Relaxed structures from a DFT study of the asymmetric 50.1° grain boundary (2 -3 0)/(-2 8 -7) (Σ39) in L12 Ni3Si

They can include metastable forms and reference structures, such as a clean host or a free molecule. Learned potentials proposed many of the starting structures, and made any amorphous part.

A form of the boundary (294 Ni and 98 Si atoms), relaxed in r2SCAN:
392
Lattice="10.3924 0 0.0115 -3.4641 12.4901 -0.0071 4.7821 3.8163 31.7989" pbc="T T T"
Ni 0.003 6.245 0.011
Ni 3.464 6.245 0
Si -1.696 12.482 -0.005
Ni -0.004 3.842 0.477
Ni 3.458 3.84 0.48
Ni 6.934 3.849 0.476
Ni -1.735 10.095 0.478
Ni 1.737 10.073 0.486
Ni 5.199 10.084 0.481
Ni 0.004 1.436 0.966
Ni 3.468 1.444 0.962
Ni 6.918 1.471 0.987
Si -1.729 7.683 0.951
Si 1.737 7.688 0.956
Si 5.188 7.688 0.97
Ni 1.735 5.277 1.443
Ni 5.187 5.27 1.43
Ni 0.007 11.53 1.445
Ni 6.924 11.525 1.447
Ni 3.466 11.551 1.389
Ni 8.66 5.288 1.453
Si 1.735 2.89 1.923
Si 5.19 2.884 1.938
Si 8.655 2.879 1.913
Ni -0.005 9.127 1.919
Ni 6.919 9.109 1.925
Ni 3.487 9.182 1.983
Ni 1.747 0.479 2.403
Ni 5.202 0.473 2.406
Ni 8.646 0.486 2.405
Ni 0.012 6.727 2.428
Ni 6.932 6.713 2.397
Ni 3.451 6.752 2.36
Si -1.716 10.572 2.839
Ni 0.006 4.324 2.87
Ni 6.908 4.282 2.877
Si 1.716 10.568 2.875
Si 5.206 10.567 2.898
Ni 3.452 4.373 2.957
Ni 3.474 1.953 3.319
Ni 1.737 8.207 3.339
Ni 6.903 1.876 3.449
Ni 10.387 1.931 3.371
Ni 5.177 8.131 3.407
Ni 8.68 8.176 3.351
Si 5.193 5.757 3.748
Si 1.702 5.728 3.848
Si 8.683 5.785 3.849
Ni 3.46 11.866 3.765
Ni 6.941 12.046 3.84
Ni 0.031 12.039 3.904
Ni 1.709 3.338 4.342
Ni 8.691 3.378 4.291
Ni 6.909 9.642 4.293
Ni 5.159 3.399 4.413
Ni -0.006 9.583 4.361
Ni 3.543 9.532 4.528
Si 1.684 0.97 4.755
Si 5.116 0.995 4.785
Si 8.717 0.995 4.772
Ni 3.319 7.055 4.752
Ni 6.982 7.267 4.774
Ni 0.05 7.207 4.887
Ni 6.981 4.885 5.229
Ni -1.739 10.986 5.156
Ni 0.034 4.829 5.28
Ni 1.673 10.914 5.34
Ni 5.316 11.196 5.352
Ni 3.314 4.696 5.55
Ni 3.362 2.219 5.712
Si 1.715 8.539 5.659
Si 8.703 8.61 5.741
Ni 6.995 2.532 5.803
Si 5.371 8.808 5.785
Ni 10.39 2.413 5.883
Ni 5.155 6.256 5.964
Ni 3.361 12.632 5.97
Ni 8.655 6.34 6.289
Ni 7.232 12.501 6.399
Ni -0.493 12.463 6.47
Si 8.596 3.84 6.607
Ni 1.702 6.246 6.598
Si 5.282 4.046 6.698
Ni 7.167 10.072 6.801
Si 1.512 3.879 6.9
Ni 3.665 10.453 6.859
Ni 3.594 8.046 6.951
Ni 8.641 1.213 7.125
Ni 5.305 1.715 7.145
Ni 6.749 7.622 7.164
Ni -0.682 10.169 7.23
Si 1.52 11.9 7.272
Ni -0.116 7.737 7.565
Ni 1.567 1.687 7.719
Ni 10.083 5.048 7.655
Ni 6.956 5.312 7.684
Ni 1.589 9.51 7.666
Si 5.562 11.534 7.723
Ni 3.431 3.238 7.788
Ni 4.752 6.358 8.198
Ni 9.874 2.746 8.411
Ni 7.353 3.031 8.371
Ni 5.471 9.397 8.408
Ni 3.41 12.474 8.355
Si 2.193 7.328 8.524
Si 8.152 8.715 8.459
Ni 0.221 13.417 8.606
Si -1.392 11.868 8.699
Ni 5.251 4.106 9.004
Ni 2.901 5.181 9.037
Ni 6.903 12.866 9.02
Ni 8.694 6.571 9.147
Si 3.309 10.259 9.08
Ni 0.99 11.225 9.313
Ni 0.647 6.003 9.39
Ni 6.393 7.369 9.534
Si 8.251 1.27 9.563
Ni 5.799 1.816 9.719
Ni 1.326 3.539 9.72
Ni 4.01 8.089 9.715
Ni -0.621 9.557 9.683
Ni 7.444 10.509 9.809
Si 3.578 2.756 10.002
Si 9.329 4.351 10.001
Ni 1.658 8.964 10.046
Ni 5.17 11.377 10.088
Ni 7.059 5.079 10.21
Si 4.715 5.887 10.516
Ni -1.606 13.713 10.458
Ni 2.9 12.108 10.622
Ni 9.992 2.115 10.849
Ni 2.355 6.74 10.846
Si -0.025 7.53 10.847
Ni 8.106 8.319 10.901
Ni 0.692 13.017 10.859
Ni 7.626 2.901 10.996
Si 5.826 9.123 11.037
Ni -1.065 11.449 11.232
Ni 3.585 9.888 11.335
Ni 5.328 3.642 11.352
Ni 2.979 4.468 11.416
Si 7.002 12.309 11.502
Ni 11.052 5.144 11.569
Ni 8.763 6.053 11.64
Si 1.246 10.759 11.604
Ni 4.727 13.126 11.832
Ni 6.452 6.832 11.899
Ni 4.163 7.667 12.115
Si 2.413 13.93 12.123
Ni 3.467 2.25 12.325
Si 11.643 2.999 12.294
Ni 9.927 9.302 12.27
Ni 1.862 8.519 12.378
Ni 7.609 10.145 12.414
Ni 9.294 3.818 12.502
Ni 5.325 10.912 12.623
Si 7.021 4.638 12.694
Ni 4.709 5.428 12.886
Ni 2.999 11.661 12.961
Ni 8.663 13.176 12.957
Si 2.402 6.227 13.12
Ni 10.509 7.009 13.124
Ni 0.586 12.471 13.136
Si 8.168 7.837 13.283
Ni 6.432 14.073 13.262
Ni 7.58 2.381 13.46
Ni 5.888 8.656 13.457
Ni 5.268 3.18 13.72
Si 3.568 9.436 13.73
Ni 2.985 4.04 13.876
Ni 1.199 10.256 13.918
Si 9.295 11.022 13.901
Ni 11.055 4.769 13.952
Ni 8.741 5.606 14.072
Ni 7.006 11.835 14.096
Ni 6.43 6.394 14.307
Si 4.727 12.643 14.295
Ni 4.136 7.193 14.503
Ni 2.412 13.436 14.488
Si 3.571 1.767 14.689
Ni 11.692 2.504 14.67
Ni 1.794 7.988 14.715
Ni 9.868 8.764 14.684
Si 9.331 3.329 14.885
Ni 7.594 9.601 14.878
Ni 7.023 4.142 15.09
Ni 5.286 10.4 15.073
Si 4.711 4.945 15.306
Ni 2.979 11.192 15.327
Ni 2.384 5.755 15.497
Si 10.478 6.531 15.529
Ni 0.697 12.05 15.501
Ni 8.786 12.791 15.493
Ni 8.166 7.35 15.7
Ni 6.46 13.605 15.682
Si 5.873 8.149 15.897
Ni 4.141 14.394 15.89
Ni 5.285 2.693 16.113
Ni 3.58 8.948 16.094
Ni 2.96 3.508 16.302
Ni 11.048 4.248 16.293
Si 1.268 9.767 16.265
Ni 9.362 10.543 16.297
Ni 8.766 5.106 16.468
Si 7.035 11.353 16.488
Ni 6.459 5.898 16.721
Ni 4.722 12.156 16.704
Ni 4.151 6.697 16.916
Si 2.414 12.969 16.91
Ni 1.877 7.534 17.111
Ni 9.952 8.31 17.079
Ni 0.054 13.794 17.125
Si 8.175 14.531 17.105
Ni 9.333 2.862 17.307
Ni 7.61 9.105 17.291
Si 7.019 3.655 17.5
Ni 5.315 9.904 17.488
Ni 4.739 4.463 17.699
Ni 3.005 10.692 17.722
Ni 0.691 11.529 17.843
Si 2.451 5.276 17.893
Ni 10.547 6.042 17.876
Ni 8.76 12.258 17.918
Si 8.178 6.862 18.065
Ni 6.478 13.118 18.074
Ni 5.858 7.642 18.338
Ni 4.166 13.917 18.334
Ni 5.314 2.225 18.532
Si 3.577 8.461 18.511
Ni 11.159 3.827 18.658
Ni 1.236 9.289 18.671
Si 9.343 10.071 18.674
Ni 3.083 3.122 18.837
Ni 8.747 4.637 18.834
Ni 7.037 10.87 18.908
Si 4.725 11.66 19.101
Ni 6.421 5.386 19.171
Ni 2.452 12.48 19.292
Ni 4.137 6.153 19.38
Ni 9.883 7.779 19.416
Ni 1.819 6.996 19.525
Si 0.103 13.299 19.501
Ni 8.279 14.048 19.469
Si 9.333 2.368 19.671
Ni 7.583 8.631 19.679
Ni 5.293 9.466 19.895
Ni 7.019 3.172 19.963
Si 10.5 5.539 20.19
Ni 2.983 10.245 20.154
Ni 0.694 11.154 20.226
Si 4.743 3.989 20.292
Ni 8.766 11.83 20.379
Ni 6.418 12.657 20.442
Ni 8.16 6.41 20.46
Ni 12.81 4.849 20.563
Si 5.919 7.175 20.757
Ni 4.12 13.397 20.799
Ni 11.054 3.281 20.935
Ni 3.64 7.979 20.894
Si 11.771 8.768 20.948
Ni 9.391 9.558 20.949
Ni 1.754 14.183 20.946
Ni 8.845 4.19 21.172
Ni 13.352 2.585 21.336
Si 7.03 10.411 21.279
Ni 4.687 11.219 21.584
Ni 6.576 4.921 21.706
Ni 10.088 7.334 21.749
Si 2.416 11.947 21.793
Si 8.167 13.542 21.793
Ni 4.302 5.789 21.986
Ni 12.367 6.741 22.111
Ni 7.735 8.209 22.079
Ni 10.42 12.759 22.074
Ni 5.947 14.482 22.076
Si 3.495 15.028 22.232
Ni 5.352 8.929 22.261
Ni 11.098 10.295 22.405
Ni 10.755 5.073 22.482
Ni 3.052 9.727 22.647
Si 8.436 6.039 22.714
Ni 4.843 3.432 22.774
Ni 8.845 11.117 22.758
Ni 6.495 12.192 22.791
Si 13.138 4.43 23.096
Ni 11.524 2.881 23.188
Si 3.594 7.583 23.336
Si 9.553 8.97 23.27
Ni 8.335 3.824 23.44
Ni 6.275 6.901 23.387
Ni 4.392 13.267 23.423
Ni 1.872 13.552 23.383
Ni 6.993 9.941 23.596
Ni 8.315 13.06 24.007
Si 6.184 4.764 24.071
Ni 10.157 6.788 24.128
Ni 4.79 10.986 24.111
Ni 1.663 11.25 24.139
Ni 10.179 14.611 24.075
Ni 11.862 8.561 24.229
Si 10.226 4.398 24.523
Ni 12.427 6.129 24.564
Ni 4.996 8.676 24.631
Ni 6.44 14.583 24.65
Ni 3.105 15.085 24.669
Ni 8.152 8.252 24.844
Ni 8.081 5.845 24.936
Si 10.234 12.419 24.895
Ni 4.579 6.226 24.994
Si 6.463 12.252 25.097
Ni 10.044 10.052 25.197
Si 3.15 12.458 25.187
Ni 12.238 3.835 25.325
Ni 4.514 3.797 25.396
Ni 3.091 9.958 25.506
Ni 8.384 3.666 25.825
Ni 6.591 10.042 25.83
Ni 1.355 13.885 25.911
Si 6.375 7.49 26.009
Ni 4.751 13.766 25.992
Si 3.043 7.688 26.054
Si 10.031 7.759 26.135
Ni 8.384 14.079 26.082
Ni 8.431 11.602 26.245
Ni 6.429 5.102 26.442
Ni 10.072 5.384 26.454
Ni 11.712 11.469 26.514
Ni 13.485 5.312 26.638
Ni 4.764 11.413 26.565
Ni 11.695 9.092 26.908
Ni 4.764 9.031 27.021
Ni 8.427 9.243 27.043
Si 3.028 15.304 27.023
Si 6.63 15.303 27.01
Si 10.061 15.328 27.04
Ni 8.202 6.766 27.266
Ni 11.751 6.715 27.434
Ni 6.587 12.899 27.382
Ni 4.837 6.656 27.501
Ni 3.055 12.92 27.504
Ni 10.036 12.96 27.452
Ni 11.715 4.26 27.89
Si 3.062 10.513 27.946
Si 10.043 10.57 27.946
Ni 4.805 4.252 27.955
Ni 8.286 4.432 28.03
Si 6.553 10.541 28.046
Ni 4.842 14.422 28.346
Ni 3.066 8.122 28.443
Ni 6.569 8.167 28.388
Ni 1.358 14.367 28.424
Ni 10.008 8.091 28.455
Ni 8.272 14.345 28.476
Ni 8.294 11.925 28.838
Si 6.539 5.731 28.896
Si 10.03 5.73 28.919
Ni 4.838 12.016 28.917
Ni 11.739 11.974 28.924
Si 13.461 5.726 28.955
Ni 8.294 9.546 29.435
Ni 4.814 9.585 29.398
Ni 11.734 9.571 29.367
Ni 3.1 15.812 29.39
Ni 6.543 15.825 29.389
Ni 9.999 15.819 29.391
Ni 8.259 7.116 29.811
Ni 4.826 7.189 29.87
Ni 11.751 7.171 29.876
Si 3.091 13.419 29.881
Si 6.556 13.414 29.856
Si 10.01 13.408 29.872
Ni 4.822 4.773 30.348
Ni 11.739 4.769 30.349
Ni 3.086 11.01 30.342
Ni 8.279 4.747 30.405
Ni 6.558 11.028 30.365
Ni 10.01 11.021 30.352
Si 6.558 8.61 30.825
Si 10.009 8.61 30.839
Si 13.475 8.615 30.843
Ni 4.827 14.827 30.808
Ni 8.277 14.854 30.832
Ni 11.742 14.862 30.828
Ni 6.547 6.214 31.313
Ni 10.008 6.226 31.309
Ni 13.48 6.203 31.317
Ni 4.811 12.449 31.319
Ni 8.288 12.458 31.315
Ni 11.749 12.456 31.318
Si 9.978 3.816 31.799
Si 13.441 3.816 31.8
Ni 11.743 10.053 31.783

A form of the boundary (294 Ni and 98 Si atoms), relaxed in r2SCAN:
392
Lattice="10.3924 0 -0.0103 -3.4641 12.4901 0.0059 4.8508 3.8013 31.7905" pbc="T T T"
Si 1.702 0.007 -0.003
Si 5.196 0 0
Ni 0.003 6.245 0.011
Ni 3.464 6.245 0
Ni 6.894 6.251 -0.007
Si 5.195 12.49 0.007
Ni -0.004 3.842 0.477
Ni 3.458 3.84 0.48
Ni 6.934 3.849 0.476
Ni -1.735 10.095 0.478
Ni 1.737 10.072 0.486
Ni 5.199 10.084 0.481
Ni 0.004 1.436 0.966
Ni 3.468 1.444 0.963
Ni 6.918 1.471 0.987
Si -1.729 7.683 0.951
Si 1.737 7.688 0.956
Si 5.188 7.688 0.97
Ni 1.735 5.277 1.443
Ni 5.187 5.27 1.429
Ni 0.007 11.529 1.445
Ni 6.924 11.525 1.447
Ni 3.466 11.551 1.39
Ni 8.66 5.288 1.453
Si 1.735 2.89 1.923
Si 5.189 2.884 1.938
Si 8.655 2.879 1.913
Ni -0.005 9.127 1.919
Ni 6.919 9.109 1.925
Ni 3.487 9.182 1.983
Ni 1.747 0.479 2.403
Ni 5.202 0.473 2.406
Ni 8.646 0.486 2.405
Ni 0.012 6.727 2.428
Ni 6.931 6.713 2.397
Ni 3.451 6.752 2.36
Si -1.716 10.572 2.839
Ni 0.006 4.324 2.87
Ni 6.908 4.282 2.877
Si 1.716 10.568 2.875
Si 5.206 10.567 2.898
Ni 3.452 4.373 2.957
Ni 3.474 1.953 3.319
Ni 1.737 8.207 3.339
Ni 6.903 1.876 3.449
Ni 10.387 1.931 3.371
Ni 5.176 8.131 3.407
Ni 8.68 8.175 3.351
Si 5.193 5.757 3.748
Si 1.702 5.728 3.848
Si 8.683 5.785 3.849
Ni 3.46 11.866 3.765
Ni 6.941 12.046 3.84
Ni 0.031 12.038 3.904
Ni 1.709 3.337 4.342
Ni 8.691 3.378 4.291
Ni 6.908 9.642 4.293
Ni 5.158 3.4 4.413
Ni -0.006 9.583 4.361
Ni 3.543 9.532 4.528
Si 1.684 0.97 4.755
Si 5.116 0.995 4.785
Si 8.717 0.994 4.772
Ni 3.319 7.055 4.752
Ni 6.981 7.267 4.773
Ni 0.05 7.206 4.887
Ni 6.981 4.885 5.229
Ni -1.739 10.986 5.156
Ni 0.034 4.829 5.281
Ni 1.673 10.914 5.34
Ni 5.316 11.196 5.352
Ni 3.314 4.696 5.55
Ni 3.361 2.219 5.712
Si 1.715 8.539 5.66
Si 8.703 8.61 5.74
Ni 6.994 2.532 5.802
Si 5.371 8.808 5.785
Ni 10.391 2.413 5.883
Ni 5.155 6.255 5.964
Ni 3.361 12.632 5.97
Ni 8.655 6.34 6.288
Ni 7.232 12.501 6.399
Ni -0.492 12.463 6.469
Si 8.596 3.839 6.607
Ni 1.702 6.246 6.598
Si 5.282 4.046 6.698
Ni 7.167 10.072 6.801
Si 1.511 3.879 6.901
Ni 3.665 10.452 6.859
Ni 3.594 8.046 6.951
Ni 8.641 1.212 7.125
Ni 5.305 1.715 7.145
Ni 6.749 7.622 7.164
Ni -0.681 10.168 7.229
Si 1.52 11.9 7.272
Ni -0.116 7.737 7.565
Ni 1.568 1.686 7.719
Ni 10.081 5.049 7.655
Ni 6.957 5.312 7.684
Ni 1.589 9.51 7.667
Si 5.562 11.534 7.723
Ni 3.43 3.238 7.788
Ni 4.753 6.357 8.198
Ni 9.874 2.746 8.411
Ni 7.354 3.031 8.372
Ni 5.471 9.397 8.407
Ni 3.411 12.474 8.355
Si 2.192 7.329 8.525
Si 8.152 8.714 8.458
Ni 0.222 13.417 8.607
Si -1.392 11.868 8.698
Ni 5.251 4.105 9.004
Ni 2.902 5.181 9.038
Ni 6.903 12.866 9.02
Ni 8.694 6.571 9.148
Si 3.31 10.258 9.08
Ni 0.99 11.225 9.313
Ni 0.648 6.002 9.389
Ni 6.394 7.369 9.534
Si 8.251 1.27 9.563
Ni 5.799 1.816 9.719
Ni 1.327 3.539 9.72
Ni 4.01 8.089 9.716
Ni -0.621 9.556 9.682
Ni 7.445 10.508 9.809
Si 3.579 2.756 10.002
Si 9.33 4.351 10.001
Ni 1.658 8.964 10.046
Ni 5.171 11.377 10.088
Ni 7.06 5.079 10.21
Si 4.716 5.887 10.516
Ni -1.606 13.713 10.458
Ni 2.901 12.108 10.622
Ni 9.993 2.115 10.848
Ni 2.355 6.74 10.846
Si -0.025 7.529 10.846
Ni 8.107 8.319 10.901
Ni 0.693 13.017 10.86
Ni 7.626 2.901 10.996
Si 5.827 9.123 11.037
Ni -1.064 11.449 11.243
Ni 3.586 9.888 11.335
Ni 5.328 3.641 11.352
Ni 2.98 4.468 11.416
Si 7.003 12.309 11.502
Ni 11.052 5.144 11.568
Ni 8.763 6.053 11.641
Si 1.247 10.759 11.605
Ni 4.728 13.126 11.832
Ni 6.453 6.832 11.899
Ni 4.164 7.667 12.115
Si 2.413 13.93 12.124
Ni 3.468 2.25 12.325
Si 11.644 2.998 12.293
Ni 9.928 9.301 12.269
Ni 1.863 8.519 12.379
Ni 7.61 10.145 12.414
Ni 9.294 3.818 12.502
Ni 5.326 10.912 12.623
Si 7.022 4.638 12.694
Ni 4.71 5.427 12.886
Ni 3 11.661 12.961
Ni 8.664 13.176 12.957
Si 2.403 6.227 13.121
Ni 10.51 7.009 13.123
Ni 0.587 12.471 13.136
Si 8.169 7.837 13.283
Ni 6.433 14.073 13.269
Ni 7.58 2.381 13.46
Ni 5.889 8.656 13.457
Ni 5.269 3.18 13.72
Si 3.569 9.436 13.73
Ni 2.986 4.04 13.876
Ni 1.2 10.256 13.919
Si 9.296 11.022 13.901
Ni 11.056 4.768 13.951
Ni 8.742 5.606 14.072
Ni 7.007 11.835 14.096
Ni 6.431 6.394 14.307
Si 4.728 12.643 14.295
Ni 4.136 7.193 14.503
Ni 2.413 13.436 14.488
Si 3.572 1.767 14.69
Ni 11.693 2.504 14.669
Ni 1.794 7.988 14.715
Ni 9.869 8.764 14.683
Si 9.332 3.329 14.885
Ni 7.595 9.601 14.878
Ni 7.024 4.142 15.09
Ni 5.287 10.4 15.073
Si 4.712 4.945 15.306
Ni 2.98 11.192 15.327
Ni 2.385 5.755 15.498
Si 10.478 6.531 15.529
Ni 0.698 12.05 15.501
Ni 8.787 12.79 15.492
Ni 8.167 7.35 15.7
Ni 6.461 13.605 15.682
Ni 7.606 1.904 15.897
Si 5.874 8.149 15.897
Ni 5.286 2.693 16.113
Ni 3.581 8.948 16.094
Ni 2.961 3.507 16.302
Ni 11.049 4.248 16.293
Si 1.269 9.767 16.266
Ni 9.363 10.543 16.297
Ni 8.767 5.106 16.468
Si 7.036 11.353 16.488
Ni 6.46 5.897 16.721
Ni 4.723 12.155 16.704
Ni 4.152 6.697 16.916
Si 2.415 12.969 16.91
Ni 1.878 7.534 17.111
Ni 9.953 8.31 17.079
Ni 0.054 13.794 17.125
Si 8.176 14.531 17.105
Ni 9.334 2.862 17.307
Ni 7.611 9.105 17.291
Si 7.02 3.655 17.5
Ni 5.316 9.903 17.488
Ni 4.741 4.463 17.699
Ni 3.006 10.692 17.722
Ni 0.692 11.529 17.843
Si 2.452 5.276 17.893
Ni 10.548 6.042 17.876
Ni 8.761 12.258 17.918
Si 8.179 6.862 18.065
Ni 6.479 13.118 18.074
Ni 5.859 7.642 18.338
Ni 4.167 13.917 18.334
Ni 5.315 2.225 18.525
Si 3.578 8.461 18.511
Ni 11.16 3.827 18.658
Ni 1.237 9.289 18.671
Si 9.344 10.071 18.674
Ni 3.084 3.122 18.838
Ni 8.748 4.637 18.834
Ni 7.038 10.87 18.908
Si 4.726 11.66 19.101
Ni 6.422 5.386 19.171
Ni 2.453 12.48 19.292
Ni 4.138 6.153 19.38
Ni 9.884 7.778 19.416
Ni 1.82 6.997 19.525
Si 0.104 13.299 19.501
Ni 8.28 14.048 19.469
Si 9.334 2.368 19.671
Ni 7.584 8.631 19.679
Ni 5.295 9.466 19.895
Ni 7.02 3.172 19.963
Si 10.501 5.539 20.19
Ni 2.984 10.245 20.154
Ni 0.695 11.154 20.226
Si 4.745 3.989 20.292
Ni 8.768 11.83 20.379
Ni 6.419 12.656 20.442
Ni 8.161 6.41 20.46
Ni 12.811 4.849 20.552
Si 5.921 7.175 20.757
Ni 4.122 13.397 20.799
Ni 11.055 3.281 20.935
Ni 3.641 7.979 20.893
Si 11.772 8.769 20.949
Ni 9.393 9.558 20.948
Ni 1.755 14.183 20.946
Ni 8.847 4.19 21.172
Ni 13.353 2.585 21.336
Si 7.032 10.411 21.279
Ni 4.688 11.219 21.584
Ni 6.577 4.921 21.706
Ni 10.089 7.333 21.748
Si 2.418 11.947 21.793
Si 8.169 13.542 21.792
Ni 4.303 5.789 21.986
Ni 12.368 6.741 22.112
Ni 7.737 8.209 22.079
Ni 10.42 12.759 22.075
Ni 5.949 14.482 22.076
Si 3.496 15.028 22.232
Ni 5.354 8.928 22.261
Ni 11.099 10.296 22.405
Ni 10.757 5.073 22.481
Ni 3.053 9.727 22.646
Si 8.438 6.039 22.714
Ni 4.844 3.432 22.774
Ni 8.845 11.116 22.757
Ni 6.496 12.193 22.791
Si 13.14 4.43 23.097
Ni 11.526 2.881 23.188
Si 3.596 7.583 23.336
Si 9.555 8.969 23.269
Ni 8.337 3.823 23.44
Ni 6.277 6.901 23.387
Ni 4.394 13.267 23.423
Ni 1.873 13.551 23.383
Ni 6.994 9.94 23.596
Ni 8.317 13.06 24.007
Si 6.186 4.764 24.071
Ni 10.159 6.788 24.128
Ni 4.791 10.986 24.111
Ni 1.667 11.249 24.139
Ni 10.18 14.612 24.075
Ni 11.864 8.561 24.229
Si 10.228 4.398 24.522
Ni 12.429 6.129 24.565
Ni 4.998 8.676 24.631
Ni 6.442 14.582 24.65
Ni 3.106 15.085 24.669
Ni 8.154 8.252 24.844
Ni 8.083 5.845 24.936
Si 10.236 12.419 24.893
Ni 4.581 6.226 24.994
Si 6.465 12.252 25.096
Ni 10.046 10.052 25.196
Si 3.152 12.459 25.188
Ni 12.24 3.835 25.325
Ni 4.516 3.797 25.396
Ni 3.093 9.958 25.507
Ni 8.387 3.666 25.825
Ni 6.593 10.043 25.83
Ni 1.357 13.885 25.911
Si 6.377 7.49 26.009
Ni 4.753 13.766 25.992
Si 3.045 7.688 26.054
Si 10.033 7.759 26.135
Ni 8.386 14.078 26.082
Ni 8.434 11.602 26.244
Ni 6.432 5.101 26.442
Ni 10.075 5.384 26.454
Ni 11.713 11.469 26.514
Ni 13.487 5.312 26.639
Ni 4.766 11.413 26.565
Ni 11.697 9.091 26.908
Ni 4.767 9.03 27.021
Ni 8.429 9.243 27.043
Si 3.03 15.303 27.023
Si 6.632 15.303 27.009
Si 10.063 15.328 27.04
Ni 8.205 6.766 27.266
Ni 11.753 6.715 27.434
Ni 6.589 12.898 27.381
Ni 4.839 6.656 27.501
Ni 3.057 12.92 27.504
Ni 10.038 12.96 27.452
Ni 11.717 4.259 27.89
Si 3.064 10.513 27.945
Si 10.045 10.57 27.946
Ni 4.807 4.252 27.955
Ni 8.288 4.432 28.03
Si 6.555 10.541 28.046
Ni 4.845 14.422 28.346
Ni 3.068 8.122 28.443
Ni 6.571 8.166 28.388
Ni 1.36 14.367 28.424
Ni 10.01 8.091 28.455
Ni 8.274 14.344 28.476
Ni 8.296 11.925 28.838
Si 6.541 5.731 28.896
Si 10.032 5.73 28.919
Ni 4.84 12.016 28.917
Ni 11.741 11.974 28.924
Si 13.464 5.725 28.955
Ni 8.297 9.546 29.435
Ni 4.816 9.585 29.398
Ni 11.736 9.571 29.367
Ni 3.102 15.812 29.39
Ni 6.545 15.825 29.388
Ni 10.001 15.819 29.391
Ni 8.261 7.116 29.811
Ni 4.828 7.189 29.87
Ni 11.753 7.17 29.876
Si 3.093 13.419 29.881
Si 6.558 13.414 29.856
Si 10.012 13.408 29.872
Ni 4.824 4.773 30.348
Ni 11.741 4.768 30.349
Ni 3.088 11.01 30.342
Ni 8.282 4.747 30.405
Ni 6.56 11.028 30.365
Ni 10.012 11.021 30.351
Si 6.56 8.61 30.825
Si 10.011 8.609 30.839
Si 13.477 8.615 30.843
Ni 4.829 14.827 30.808
Ni 8.279 14.854 30.832
Ni 11.744 14.862 30.828
Ni 6.549 6.214 31.313
Ni 10.01 6.225 31.308
Ni 13.482 6.203 31.317
Ni 4.813 12.448 31.319
Ni 8.29 12.458 31.314
Ni 11.752 12.455 31.317
